Relaxed structures from a DFT study of MeOH adsorbed on hydroxylated wurtzite ZnO(0001), with 5.6 bridging OH per nm²

They can include metastable forms and reference structures, such as a clean host or a free molecule. Learned potentials proposed many of the starting structures, and made any amorphous part.

A slab (CH16O55Zn48), relaxed in r2SCAN+rVV10 with the first 54 atoms held:
120
Lattice="11.174 0 0 -5.587 9.677 0 0 0 29" pbc="T T F"
H 0.863 1.576 5
H 6.45 1.576 5
H 0.863 4.802 5
H 6.45 4.801 5
H 0.863 8.027 5
H 6.45 8.027 5
O 0.86 1.577 5.964
O 6.447 1.577 5.964
O 3.672 3.197 5.997
O 9.259 3.197 5.997
O 0.86 4.803 5.964
O 6.447 4.803 5.964
O -1.915 6.423 5.997
O 3.672 6.423 5.997
O 0.86 8.028 5.964
O 6.447 8.029 5.964
O -1.915 9.648 5.997
O 3.672 9.649 5.997
Zn 4.475 1.585 6.592
Zn 10.062 1.585 6.592
Zn 1.898 3.19 6.626
Zn 7.486 3.19 6.626
Zn -1.112 4.81 6.592
Zn 4.475 4.81 6.592
Zn -3.688 6.416 6.626
Zn 1.899 6.416 6.626
Zn -1.112 8.036 6.592
Zn 4.475 8.036 6.592
Zn -3.688 9.642 6.626
Zn 1.898 9.642 6.626
O 4.606 1.587 8.586
O 10.193 1.587 8.586
O 1.752 3.179 8.559
O 7.339 3.179 8.559
O -0.981 4.812 8.586
O 4.606 4.812 8.586
O 1.752 6.405 8.559
O 7.339 6.405 8.559
O -0.981 8.038 8.586
O 4.606 8.038 8.586
O -3.836 9.63 8.559
O 1.752 9.63 8.559
Zn 3.638 3.2 9.166
Zn 9.225 3.2 9.166
Zn -1.949 6.425 9.166
Zn 3.638 6.425 9.166
Zn -1.949 9.651 9.166
Zn 3.638 9.651 9.166
Zn 0.864 1.565 9.272
Zn 6.451 1.565 9.272
Zn 0.864 4.791 9.272
Zn 6.451 4.79 9.272
Zn 0.864 8.016 9.272
Zn 6.451 8.016 9.272
O 9.166 0.03 11.136
O 9.202 3.177 11.132
O -1.979 6.386 11.118
O 3.646 6.437 11.125
O -1.998 9.606 11.145
O 6.411 1.529 11.195
O 3.612 3.228 11.154
O 0.915 4.822 11.231
O 6.462 4.786 11.202
O 0.853 8.021 11.222
O 6.477 8.014 11.218
O 0.876 1.583 11.281
Zn 4.523 1.569 11.704
Zn -1.009 4.794 11.702
Zn 4.556 8.087 11.67
Zn 10.134 1.594 11.828
Zn 7.347 3.143 11.824
Zn 4.588 4.836 11.781
Zn -1.045 7.985 11.767
Zn 1.806 3.214 11.931
Zn 7.388 6.38 11.904
Zn 1.839 6.458 11.893
Zn -3.803 9.611 11.93
Zn 1.76 9.632 11.929
O 4.397 1.557 13.635
O -0.928 4.713 13.628
O 4.561 8.243 13.578
O 4.644 4.904 13.728
O -1.126 7.874 13.704
O 10.141 1.665 13.819
O 7.288 3.005 13.75
O 7.376 6.343 13.857
O 1.951 6.53 13.869
O 1.69 9.613 13.9
O 1.833 3.279 14
O -3.822 9.576 13.971
Zn 3.791 3.27 14.337
Zn 9.134 3.26 14.32
Zn -1.886 9.55 14.332
Zn 9.16 0.024 14.402
Zn 0.842 1.609 14.377
Zn 0.852 4.98 14.36
Zn 3.849 6.571 14.374
Zn 6.325 7.901 14.396
Zn 6.188 1.518 14.523
Zn -1.902 6.208 14.513
Zn 6.489 4.659 14.596
Zn 0.67 8.001 14.567
O 5.357 3.168 15.694
O 8.39 4.613 15.688
O -0.044 6.319 15.696
O -0.341 9.605 15.71
O 5.215 6.96 15.831
O 4.032 9.649 16.321
H -0.417 0.814 16.429
O 0.481 1.384 16.374
H 4.833 7.671 16.369
H 5.259 3.206 16.649
H 8.479 4.53 16.641
H -0.008 6.242 16.653
H -0.476 9.623 16.661
H 8.908 0.232 16.912
H -4.007 9.36 16.888
H 2.441 1.237 16.965
C 1.483 0.744 17.151
H 1.25 0.821 18.216

A slab (CH16O55Zn48), relaxed in r2SCAN+rVV10 with the first 54 atoms held:
120
Lattice="11.174 0 0 -5.587 9.677 0 0 0 29" pbc="T T F"
H 0.863 1.576 5
H 6.45 1.576 5
H 0.863 4.802 5
H 6.45 4.801 5
H 0.863 8.027 5
H 6.45 8.027 5
O 0.86 1.577 5.964
O 6.447 1.577 5.964
O 3.672 3.197 5.997
O 9.259 3.197 5.997
O 0.86 4.803 5.964
O 6.447 4.803 5.964
O -1.915 6.423 5.997
O 3.672 6.423 5.997
O 0.86 8.028 5.964
O 6.447 8.029 5.964
O -1.915 9.648 5.997
O 3.672 9.649 5.997
Zn 4.475 1.585 6.592
Zn 10.062 1.585 6.592
Zn 1.898 3.19 6.626
Zn 7.486 3.19 6.626
Zn -1.112 4.81 6.592
Zn 4.475 4.81 6.592
Zn -3.688 6.416 6.626
Zn 1.899 6.416 6.626
Zn -1.112 8.036 6.592
Zn 4.475 8.036 6.592
Zn -3.688 9.642 6.626
Zn 1.898 9.642 6.626
O 4.606 1.587 8.586
O 10.193 1.587 8.586
O 1.752 3.179 8.559
O 7.339 3.179 8.559
O -0.981 4.812 8.586
O 4.606 4.812 8.586
O 1.752 6.405 8.559
O 7.339 6.405 8.559
O -0.981 8.038 8.586
O 4.606 8.038 8.586
O -3.836 9.63 8.559
O 1.752 9.63 8.559
Zn 3.638 3.2 9.166
Zn 9.225 3.2 9.166
Zn -1.949 6.425 9.166
Zn 3.638 6.425 9.166
Zn -1.949 9.651 9.166
Zn 3.638 9.651 9.166
Zn 0.864 1.565 9.272
Zn 6.451 1.565 9.272
Zn 0.864 4.791 9.272
Zn 6.451 4.79 9.272
Zn 0.864 8.016 9.272
Zn 6.451 8.016 9.272
O 9.161 3.171 11.11
O -1.997 6.402 11.103
O 3.596 6.39 11.139
O 3.596 9.614 11.119
O -1.984 9.653 11.139
O 0.88 1.571 11.223
O 6.457 1.599 11.246
O 3.571 3.151 11.154
O 0.89 4.822 11.23
O 6.452 4.834 11.239
O 0.892 8.035 11.225
O 6.481 8.066 11.225
Zn 10.142 1.565 11.676
Zn -1.038 4.785 11.657
Zn 4.536 4.764 11.71
Zn -1.036 8.018 11.662
Zn 4.571 8.009 11.69
Zn 4.555 1.563 11.792
Zn 1.741 3.186 11.946
Zn 7.373 3.223 11.926
Zn 1.792 6.433 11.947
Zn 7.389 6.459 11.913
Zn 1.794 9.656 11.906
Zn -3.782 9.666 11.988
O 10.068 1.515 13.581
O -1.085 4.708 13.56
O -1.044 7.911 13.567
O 4.558 7.936 13.619
O 4.503 4.664 13.66
O 4.581 1.528 13.758
O 7.355 3.31 13.941
O -3.753 6.511 13.907
O 1.821 9.664 13.914
O 1.854 0.018 13.978
O 1.653 3.211 13.958
O 1.806 6.472 13.983
Zn 3.56 3.096 14.32
Zn 3.735 9.565 14.303
Zn 9.281 3.133 14.374
Zn 6.319 4.941 14.391
Zn -1.85 6.324 14.36
Zn 3.735 6.336 14.354
Zn -1.82 9.514 14.422
Zn 6.427 1.623 14.476
Zn 0.661 4.876 14.451
Zn 0.704 8.097 14.46
Zn 0.589 1.574 14.627
Zn 6.315 8.077 14.552
O 5.328 6.236 15.68
O 5.304 9.536 15.662
O -0.541 5.835 15.823
O -0.65 2.792 15.873
O -0.49 8.961 15.856
H 5.47 0.034 16.348
O 3.846 3.027 16.338
O 6.055 1.893 16.382
H -0.49 3.585 16.398
H -0.301 6.563 16.408
H 4.798 2.59 16.45
H 5.203 6.03 16.61
H 5.183 9.635 16.61
H 2.916 1.207 16.795
H 6.771 2.265 16.902
H 1.903 2.671 16.907
C 2.901 2.265 17.087
H 3.122 2.332 18.155

A slab (CH16O55Zn48), relaxed in r2SCAN+rVV10 with the first 54 atoms held:
120
Lattice="11.174 0 0 -5.587 9.677 0 0 0 29" pbc="T T F"
H 0.863 1.576 5
H 6.45 1.576 5
H 0.863 4.802 5
H 6.45 4.801 5
H 0.863 8.027 5
H 6.45 8.027 5
O 0.86 1.577 5.964
O 6.447 1.577 5.964
O 3.672 3.197 5.997
O 9.259 3.197 5.997
O 0.86 4.803 5.964
O 6.447 4.803 5.964
O -1.915 6.423 5.997
O 3.672 6.423 5.997
O 0.86 8.028 5.964
O 6.447 8.029 5.964
O -1.915 9.648 5.997
O 3.672 9.649 5.997
Zn 4.475 1.585 6.592
Zn 10.062 1.585 6.592
Zn 1.898 3.19 6.626
Zn 7.486 3.19 6.626
Zn -1.112 4.81 6.592
Zn 4.475 4.81 6.592
Zn -3.688 6.416 6.626
Zn 1.899 6.416 6.626
Zn -1.112 8.036 6.592
Zn 4.475 8.036 6.592
Zn -3.688 9.642 6.626
Zn 1.898 9.642 6.626
O 4.606 1.587 8.586
O 10.193 1.587 8.586
O 1.752 3.179 8.559
O 7.339 3.179 8.559
O -0.981 4.812 8.586
O 4.606 4.812 8.586
O 1.752 6.405 8.559
O 7.339 6.405 8.559
O -0.981 8.038 8.586
O 4.606 8.038 8.586
O -3.836 9.63 8.559
O 1.752 9.63 8.559
Zn 3.638 3.2 9.166
Zn 9.225 3.2 9.166
Zn -1.949 6.425 9.166
Zn 3.638 6.425 9.166
Zn -1.949 9.651 9.166
Zn 3.638 9.651 9.166
Zn 0.864 1.565 9.272
Zn 6.451 1.565 9.272
Zn 0.864 4.791 9.272
Zn 6.451 4.79 9.272
Zn 0.864 8.016 9.272
Zn 6.451 8.016 9.272
O 3.609 3.183 11.112
O 9.175 3.173 11.135
O -2.011 6.412 11.133
O 3.572 6.402 11.118
O -2.012 9.639 11.129
O 3.58 9.629 11.127
O 0.877 1.591 11.241
O 6.484 1.577 11.232
O 0.869 4.827 11.22
O 6.495 4.804 11.229
O 0.878 8.035 11.232
O 6.477 8.034 11.236
Zn 4.568 1.566 11.676
Zn 10.128 1.558 11.702
Zn -1.043 4.796 11.693
Zn 4.574 4.805 11.658
Zn -1.036 8.025 11.687
Zn 4.55 8.012 11.666
Zn 1.803 3.229 11.887
Zn -3.809 9.651 11.949
Zn 7.373 3.189 11.974
Zn 1.777 6.427 11.963
Zn 7.365 6.419 11.972
Zn 1.782 9.639 11.97
O 4.537 1.539 13.599
O 10.12 1.484 13.645
O -1.077 4.763 13.62
O 4.567 4.771 13.571
O 4.531 7.944 13.581
O -1.091 8.014 13.614
O 1.858 3.289 13.875
O 1.757 0.034 13.991
O 7.397 3.188 13.983
O 1.786 6.43 13.964
O 7.36 6.448 13.998
O 1.798 9.631 13.974
Zn 9.313 3.131 14.347
Zn 3.752 3.172 14.289
Zn 3.7 6.346 14.321
Zn -1.887 6.387 14.327
Zn -1.893 9.631 14.334
Zn 0.75 1.73 14.37
Zn 3.714 9.543 14.357
Zn 6.257 8.061 14.517
Zn 6.267 1.563 14.579
Zn 0.668 4.826 14.577
Zn 6.258 4.803 14.587
Zn 0.652 8.03 14.577
O -0.219 3.136 15.63
O 5.276 3.136 15.697
O -0.322 6.393 15.696
O -0.328 9.613 15.704
O 5.159 6.262 15.764
O 5.079 9.23 15.882
H 4.784 8.488 16.424
H 2.364 1.713 16.464
H -0.138 2.809 16.54
H 5.125 3.07 16.644
H -0.446 6.324 16.646
H 4.978 5.964 16.66
H -0.443 9.574 16.657
H 0.176 0.6 16.96
H 2.331 0.079 17.165
C 2.028 1.121 17.335
O 0.645 1.236 17.568
H 2.562 1.498 18.21

A slab (CH16O55Zn48), relaxed in r2SCAN+rVV10 with the first 54 atoms held:
120
Lattice="11.174 0 0 -5.587 9.677 0 0 0 29" pbc="T T F"
H 0.863 1.576 5
H 6.45 1.576 5
H 0.863 4.802 5
H 6.45 4.801 5
H 0.863 8.027 5
H 6.45 8.027 5
O 0.86 1.577 5.964
O 6.447 1.577 5.964
O 3.672 3.197 5.997
O 9.259 3.197 5.997
O 0.86 4.803 5.964
O 6.447 4.803 5.964
O -1.915 6.423 5.997
O 3.672 6.423 5.997
O 0.86 8.028 5.964
O 6.447 8.029 5.964
O -1.915 9.648 5.997
O 3.672 9.649 5.997
Zn 4.475 1.585 6.592
Zn 10.062 1.585 6.592
Zn 1.898 3.19 6.626
Zn 7.486 3.19 6.626
Zn -1.112 4.81 6.592
Zn 4.475 4.81 6.592
Zn -3.688 6.416 6.626
Zn 1.899 6.416 6.626
Zn -1.112 8.036 6.592
Zn 4.475 8.036 6.592
Zn -3.688 9.642 6.626
Zn 1.898 9.642 6.626
O 4.606 1.587 8.586
O 10.193 1.587 8.586
O 1.752 3.179 8.559
O 7.339 3.179 8.559
O -0.981 4.812 8.586
O 4.606 4.812 8.586
O 1.752 6.405 8.559
O 7.339 6.405 8.559
O -0.981 8.038 8.586
O 4.606 8.038 8.586
O -3.836 9.63 8.559
O 1.752 9.63 8.559
Zn 3.638 3.2 9.166
Zn 9.225 3.2 9.166
Zn -1.949 6.425 9.166
Zn 3.638 6.425 9.166
Zn -1.949 9.651 9.166
Zn 3.638 9.651 9.166
Zn 0.864 1.565 9.272
Zn 6.451 1.565 9.272
Zn 0.864 4.791 9.272
Zn 6.451 4.79 9.272
Zn 0.864 8.016 9.272
Zn 6.451 8.016 9.272
O 9.167 0.03 11.136
O 9.202 3.177 11.133
O -1.979 6.387 11.118
O 3.646 6.438 11.126
O -1.999 9.606 11.144
O 6.41 1.528 11.195
O 3.611 3.228 11.154
O 0.914 4.823 11.233
O 6.461 4.787 11.201
O 0.852 8.024 11.223
O 6.475 8.014 11.217
O 0.879 1.583 11.28
Zn 4.522 1.568 11.704
Zn -1.011 4.795 11.702
Zn 4.556 8.088 11.676
Zn 10.136 1.594 11.825
Zn 7.343 3.143 11.82
Zn 4.587 4.837 11.78
Zn -1.046 7.986 11.768
Zn 1.806 3.214 11.931
Zn 7.387 6.382 11.904
Zn 1.838 6.46 11.891
Zn -3.803 9.608 11.93
Zn 1.763 9.633 11.932
O 4.393 1.556 13.633
O -0.934 4.715 13.63
O 4.56 8.244 13.583
O 7.283 3.006 13.746
O 4.641 4.905 13.727
O -1.126 7.877 13.705
O 10.151 1.668 13.813
O 7.376 6.345 13.856
O 1.946 6.532 13.867
O 1.698 9.615 13.903
O 1.831 3.283 14.005
O -3.825 9.57 13.972
Zn 3.792 3.269 14.337
Zn 9.127 3.257 14.302
Zn -1.89 9.552 14.34
Zn 9.168 0.031 14.409
Zn 0.859 1.596 14.375
Zn 0.849 4.984 14.353
Zn 3.843 6.572 14.374
Zn 6.324 7.898 14.407
Zn 6.185 1.516 14.523
Zn -1.906 6.213 14.513
Zn 6.486 4.662 14.595
Zn 0.669 8.005 14.567
O 5.359 3.168 15.692
O 8.383 4.61 15.688
O -0.045 6.316 15.699
O -0.338 9.605 15.707
O 5.211 6.938 15.828
O 9.658 0.003 16.32
H -0.365 0.849 16.445
O 0.515 1.44 16.388
H 4.857 7.648 16.384
H -0.523 3.244 16.633
H 5.253 3.195 16.646
H 8.425 4.538 16.645
H -0.015 6.258 16.657
H -0.491 9.639 16.655
H 8.946 0.222 16.926
H 1.211 3.261 17.015
C 0.3 2.662 17.074
H 0.072 2.476 18.128

A slab (H12O54Zn48), relaxed in r2SCAN+rVV10 with the first 54 atoms held:
114
Lattice="11.174 0 0 -5.587 9.677 0 0 0 29" pbc="T T F"
H 0.863 1.576 5
H 6.45 1.576 5
H 0.863 4.802 5
H 6.45 4.801 5
H 0.863 8.027 5
H 6.45 8.027 5
O 0.86 1.577 5.964
O 6.447 1.577 5.964
O 3.672 3.197 5.997
O 9.259 3.197 5.997
O 0.86 4.803 5.964
O 6.447 4.803 5.964
O -1.915 6.423 5.997
O 3.672 6.423 5.997
O 0.86 8.028 5.964
O 6.447 8.029 5.964
O -1.915 9.648 5.997
O 3.672 9.649 5.997
Zn 4.475 1.585 6.592
Zn 10.062 1.585 6.592
Zn 1.898 3.19 6.626
Zn 7.486 3.19 6.626
Zn -1.112 4.81 6.592
Zn 4.475 4.81 6.592
Zn -3.688 6.416 6.626
Zn 1.899 6.416 6.626
Zn -1.112 8.036 6.592
Zn 4.475 8.036 6.592
Zn -3.688 9.642 6.626
Zn 1.898 9.642 6.626
O 4.606 1.587 8.586
O 10.193 1.587 8.586
O 1.752 3.179 8.559
O 7.339 3.179 8.559
O -0.981 4.812 8.586
O 4.606 4.812 8.586
O 1.752 6.405 8.559
O 7.339 6.405 8.559
O -0.981 8.038 8.586
O 4.606 8.038 8.586
O -3.836 9.63 8.559
O 1.752 9.63 8.559
Zn 3.638 3.2 9.166
Zn 9.225 3.2 9.166
Zn -1.949 6.425 9.166
Zn 3.638 6.425 9.166
Zn -1.949 9.651 9.166
Zn 3.638 9.651 9.166
Zn 0.864 1.565 9.272
Zn 6.451 1.565 9.272
Zn 0.864 4.791 9.272
Zn 6.451 4.79 9.272
Zn 0.864 8.016 9.272
Zn 6.451 8.016 9.272
O 9.164 0.027 11.13
O 3.619 3.229 11.15
O 9.201 3.176 11.135
O -1.979 6.389 11.118
O 3.645 6.438 11.12
O -1.992 9.607 11.144
O 6.415 1.533 11.194
O 0.91 4.833 11.23
O 6.464 4.791 11.2
O 0.854 8.027 11.219
O 6.476 8.009 11.214
O 0.869 1.582 11.318
Zn 4.531 1.569 11.709
Zn -1.016 4.797 11.709
Zn 4.552 8.085 11.682
Zn 10.1 1.586 11.838
Zn 7.341 3.149 11.831
Zn 4.592 4.845 11.784
Zn -1.038 7.982 11.774
Zn 1.819 3.239 11.901
Zn 7.39 6.38 11.915
Zn 1.843 6.471 11.895
Zn -3.79 9.585 11.913
Zn 1.764 9.635 11.939
O 4.389 1.56 13.634
O -0.934 4.709 13.633
O 4.564 8.252 13.575
O 4.633 4.906 13.723
O -1.126 7.88 13.707
O 7.282 3.021 13.753
O 10.133 1.66 13.858
O 7.379 6.356 13.861
O 1.949 6.532 13.865
O 1.691 9.626 13.892
O 1.823 3.276 14.002
O -3.826 9.584 13.993
Zn 0.846 1.597 14.109
Zn 3.797 3.273 14.34
Zn 9.119 3.267 14.338
Zn -1.877 9.554 14.346
Zn 0.845 4.997 14.356
Zn 3.842 6.582 14.393
Zn 6.304 7.895 14.435
Zn 6.192 1.522 14.529
Zn -1.903 6.216 14.524
Zn 3.566 9.666 14.505
Zn 6.477 4.679 14.612
Zn 0.679 8.018 14.579
O 5.359 3.175 15.692
O 8.385 4.626 15.696
O -0.046 6.33 15.693
O -0.336 9.613 15.708
O 5.209 6.921 15.827
H 4.812 7.653 16.343
O 3.99 9.364 16.329
H 5.255 3.207 16.646
H 8.455 4.55 16.651
H -0.001 6.267 16.651
H -0.458 9.638 16.66
H 8.981 0.07 16.976
